Relaxed structures: P2/c InNbO4(110) on C2221 BaNb2O6(010)

2 cells of InNbO4(110) on 1 of BaNb2O6(010), with [1-10] along [100]; the film is strained by +2.8% and −0.1% in the plane and −1.2% along its normal. The learned potential PET-MAD placed the film on the substrate, for up to three pairs of terminations. DFT then relaxed up to 6 Å on each side of the interface, with the rest of the substrate held and the rest of the film rigid, and the same atoms of each slab alone.

The interface (12 Ba, 20 In, 44 Nb and 152 O atoms), relaxed in r2SCAN+rVV10:
228
Lattice="7.7481 0 0 0 10.291 0 0 0 51.2" pbc="T T F"
O 2.145 5.665 6.844
O 5.612 9.771 6.836
O 6.029 2.461 8.003
O 1.72 2.679 8.006
Ba 3.873 7.713 8.012
O 0.125 0.293 8.244
O 7.624 4.846 8.243
Nb 5.693 0.52 8.257
Nb 2.049 4.622 8.263
O 3.744 0.775 8.368
O 4.002 4.357 8.385
Ba 0.001 7.717 8.705
Nb 1.81 0.953 8.76
Nb 5.935 4.185 8.761
O 5.578 6.231 9.408
O 2.163 6.31 9.397
O 5.583 9.124 9.394
O 2.17 9.202 9.409
O 5.97 1.124 10.52
O 1.778 4.018 10.525
O 1.719 1.225 10.581
O 6.029 3.915 10.581
O 7.736 6.285 11.102
O 0.013 9.147 11.105
Nb 2.041 5.707 11.278
Nb 5.865 6.056 11.328
Nb 1.888 9.38 11.33
Nb 5.713 9.727 11.275
O 3.888 5.453 11.576
O 3.862 9.976 11.574
Ba 3.875 2.573 11.669
O 2.237 7.697 12.07
O 5.515 7.737 12.071
Ba 0.002 2.572 12.158
O 1.502 0 13.045
O 6.291 0 13.045
O 1.457 5.146 13.045
O 6.247 5.146 13.045
Ba 0 7.718 13.93
O 2.228 2.57 14.014
O 5.52 2.576 14.014
O 3.87 0.347 14.503
O 3.878 4.798 14.503
Ba 3.874 7.718 14.612
Nb 5.663 0.748 14.738
Nb 2.086 4.397 14.738
Nb 1.812 0.793 14.794
Nb 5.936 4.353 14.794
O 0.008 1.198 15
O 7.74 3.948 15
O 1.688 6.265 15.502
O 6.064 6.263 15.531
O 1.685 9.174 15.531
O 6.06 9.172 15.502
O 2.186 1.119 16.706
O 5.559 1.117 16.677
O 2.19 4.028 16.677
O 5.562 4.026 16.706
O 3.866 6.343 17.208
O 3.882 9.093 17.208
Nb 2.062 5.938 17.414
Nb 5.686 9.498 17.414
Nb 5.96 5.894 17.47
Nb 1.788 9.543 17.47
Ba 0 2.573 17.596
O 0.004 5.493 17.705
O 7.744 9.944 17.705
O 1.646 7.715 18.194
O 6.102 7.721 18.194
Ba 3.874 2.573 18.277
O 2.417 0 19.163
O 5.376 0 19.163
O 2.373 5.146 19.163
O 5.331 5.146 19.163
Ba 3.888 7.712 20.046
O 1.636 2.598 20.138
O 6.123 2.578 20.113
O 0.004 0.345 20.602
O 0.029 4.85 20.619
Nb 1.788 0.782 20.833
Ba 7.726 7.733 20.754
Nb 5.698 0.803 20.906
Nb 2.077 4.377 20.932
Nb 6.001 4.401 20.856
O 3.885 1.215 21.091
O 3.864 3.952 21.114
O 2.205 9.181 21.623
O 5.548 6.229 21.685
O 2.207 6.28 21.681
O 5.564 9.185 21.651
O 6.05 3.966 22.737
O 1.7 1.148 22.764
O 6.069 1.135 22.786
O 1.684 4.039 22.848
O 0.004 6.269 23.332
O 0.038 9.195 23.294
Nb 1.842 9.503 23.489
Ba 3.871 2.564 23.584
Nb 5.651 5.843 23.62
Nb 1.787 5.984 23.571
Nb 5.684 9.516 23.599
O 3.893 10.001 23.833
O 3.865 5.441 23.912
O 5.562 7.694 24.192
O 2.248 7.753 24.179
Ba 7.706 2.473 24.347
O 6.324 0.142 25.233
O 6.32 4.766 25.154
O 1.532 0.182 25.336
O 1.424 5.152 25.434
O 3.594 3.705 26.411
O 3.573 8.932 26.693
In 5.369 4.708 26.881
Nb 1.895 9.561 26.914
In 5.421 9.809 26.882
Nb 1.961 4.349 26.973
O 0.732 2.963 27.172
O 0.672 8.222 27.267
O 4.61 1.347 27.48
O 4.532 6.458 27.51
O 1.831 0.388 28.455
O 1.837 5.516 28.465
O 5.723 3.682 28.617
O 5.732 8.813 28.636
In 0.732 2.09 29.119
Nb 4.582 2.091 29.133
In 0.735 7.242 29.114
O 2.883 2.998 29.196
Nb 4.574 7.242 29.157
O 6.625 1.089 29.315
O 6.624 6.231 29.313
O 2.879 8.072 29.335
O 4.317 0.494 30.213
O 0.283 3.884 30.223
O 4.33 5.631 30.236
O 0.287 9.043 30.249
Nb 6.318 4.649 30.41
Nb 6.324 9.791 30.412
In 2.418 4.702 30.457
In 2.413 9.845 30.45
O 5.268 3.036 30.947
O 5.278 8.184 30.96
O 1.394 1.334 31.095
O 1.369 6.46 31.105
O 6.384 0.277 32.132
O 6.384 5.423 32.132
O 2.499 3.683 32.286
O 2.499 8.828 32.286
In 5.335 2.047 32.801
Nb 1.435 2.066 32.847
Nb 1.435 7.212 32.847
In 5.335 7.192 32.801
O 3.44 1.102 33.039
O 7.475 2.828 33.012
O 3.44 6.248 33.039
O 7.475 7.973 33.012
O 1.134 0.432 33.87
O 4.845 3.854 33.899
O 1.134 5.578 33.87
O 4.845 9 33.899
Nb 3.137 4.618 34.065
In 6.986 4.637 34.11
Nb 3.137 9.763 34.065
In 6.986 9.782 34.11
O 2.078 2.997 34.623
O 2.078 8.143 34.623
O 5.939 1.261 34.779
O 5.939 6.406 34.779
O 3.186 0.226 35.804
O 3.186 5.372 35.804
O 7.049 3.632 35.959
O 7.049 8.777 35.959
In 2.137 1.996 36.473
Nb 5.985 2.015 36.519
In 2.137 7.141 36.473
Nb 5.985 7.161 36.519
O 0.242 1.051 36.711
O 4.277 2.777 36.684
O 0.242 6.197 36.711
O 4.277 7.923 36.684
O 5.684 0.381 37.542
O 5.684 5.527 37.542
O 1.647 3.803 37.571
O 1.647 8.949 37.571
Nb 7.687 4.567 37.737
Nb 7.687 9.712 37.737
In 3.788 4.586 37.782
In 3.788 9.731 37.782
O 6.628 2.946 38.295
O 6.628 8.092 38.295
O 2.742 1.21 38.451
O 2.742 6.356 38.451
O 7.72 0.207 39.465
O 7.72 5.353 39.465
O 3.835 3.567 39.627
O 3.835 8.713 39.627
In 6.669 1.958 40.136
In 6.669 7.104 40.136
Nb 2.806 1.954 40.194
Nb 2.806 7.099 40.194
O 4.806 0.987 40.407
O 1.113 2.752 40.359
O 4.806 6.133 40.407
O 1.113 7.898 40.359
O 2.493 0.314 41.202
O 6.208 3.741 41.215
O 2.493 5.459 41.202
O 6.208 8.886 41.215
Nb 4.487 4.488 41.429
In 0.592 4.561 41.387
Nb 4.487 9.634 41.429
In 0.592 9.707 41.387
O 3.487 2.818 42.003
O 3.487 7.964 42.003
O 7.443 1.236 42.088
O 7.443 6.382 42.088
O 4.444 5.074 43.166
O 4.444 10.219 43.166
O 0.311 3.825 43.31
O 0.311 8.97 43.31
Nb 7.708 2.106 43.724
Nb 7.708 7.251 43.724
In 3.823 1.782 43.785
In 3.823 6.927 43.785
O 1.737 1.624 44.316
O 1.737 6.769 44.316
O 5.915 2.084 44.382
O 5.915 7.23 44.382

The strained slab of P2/c InNbO4(110) alone (20 In, 20 Nb and 80 O atoms), relaxed in r2SCAN+rVV10:
120
Lattice="7.7481 0 0 0 10.291 0 0 0 32" pbc="T T F"
O 3.233 4.572 6.896
O 3.233 9.719 6.896
O 7.408 5.039 6.972
O 7.408 10.186 6.971
In 5.324 4.868 7.494
In 5.324 10.013 7.494
Nb 1.44 4.562 7.557
Nb 1.44 9.708 7.557
O 1.082 2.848 7.978
O 1.082 7.994 7.978
O 4.708 1.577 8.121
O 4.709 6.723 8.121
O 1.705 0.279 9.194
O 1.704 5.424 9.194
O 5.654 3.836 9.289
O 5.654 8.982 9.289
In 0.806 2.102 9.902
Nb 4.657 2.167 9.859
In 0.806 7.247 9.901
Nb 4.657 7.312 9.859
O 6.649 1.198 10.086
O 2.937 2.915 10.073
O 6.649 6.344 10.086
O 2.937 8.061 10.073
O 4.337 0.525 10.886
O 0.275 3.907 10.938
O 4.337 5.67 10.887
O 0.275 9.052 10.938
Nb 6.33 4.706 11.098
Nb 6.33 9.852 11.098
In 2.467 4.7 11.151
In 2.467 9.845 11.151
O 5.302 3.092 11.662
O 5.302 8.238 11.662
O 1.416 1.305 11.83
O 1.416 6.45 11.83
O 6.401 0.3 12.842
O 6.401 5.446 12.842
O 2.515 3.706 12.996
O 2.515 8.851 12.996
In 5.351 2.07 13.511
In 5.351 7.215 13.511
Nb 1.452 2.089 13.556
Nb 1.452 7.235 13.556
O 3.457 1.125 13.749
O 7.492 2.851 13.722
O 3.457 6.271 13.749
O 7.492 7.997 13.722
O 1.151 0.455 14.579
O 4.862 3.877 14.609
O 1.151 5.601 14.579
O 4.862 9.023 14.609
Nb 3.154 4.641 14.775
In 7.003 4.66 14.819
Nb 3.154 9.786 14.775
In 7.003 9.805 14.819
O 2.094 3.021 15.333
O 2.094 8.166 15.333
O 5.956 1.284 15.489
O 5.956 6.429 15.489
O 3.203 0.25 16.514
O 3.203 5.395 16.514
O 7.065 3.655 16.668
O 7.065 8.8 16.668
In 2.153 2.019 17.183
Nb 6.002 2.038 17.229
In 2.153 7.164 17.183
Nb 6.002 7.184 17.229
O 0.259 1.074 17.421
O 4.294 2.8 17.394
O 0.259 6.22 17.421
O 4.294 7.946 17.394
O 5.701 0.405 18.252
O 1.664 3.827 18.281
O 5.701 5.55 18.252
O 1.664 8.972 18.281
Nb 7.704 4.59 18.447
Nb 7.704 9.736 18.447
In 3.805 4.609 18.491
In 3.805 9.754 18.491
O 6.644 2.97 19.005
O 6.644 8.115 19.005
O 2.758 1.233 19.161
O 2.758 6.379 19.161
O 7.736 0.231 20.174
O 7.736 5.376 20.174
O 3.851 3.59 20.336
O 3.851 8.736 20.336
In 6.685 1.981 20.846
In 6.685 7.127 20.846
Nb 2.823 1.977 20.903
Nb 2.823 7.122 20.903
O 4.823 1.01 21.117
O 1.13 2.775 21.069
O 4.823 6.156 21.117
O 1.13 7.921 21.069
O 2.509 0.337 21.912
O 6.224 3.764 21.924
O 2.509 5.482 21.912
O 6.224 8.909 21.924
Nb 4.503 4.511 22.139
In 0.608 4.584 22.096
In 0.608 9.73 22.096
Nb 4.503 9.657 22.139
O 3.503 2.841 22.713
O 3.503 7.987 22.713
O 7.459 1.26 22.797
O 7.459 6.405 22.797
O 4.46 5.097 23.876
O 4.46 10.242 23.876
O 0.328 3.848 24.02
O 0.328 8.994 24.02
Nb 7.725 2.129 24.433
Nb 7.725 7.274 24.433
In 3.84 1.805 24.494
In 3.84 6.951 24.494
O 1.753 1.647 25.026
O 1.753 6.792 25.026
O 5.932 2.107 25.092
O 5.932 7.253 25.092
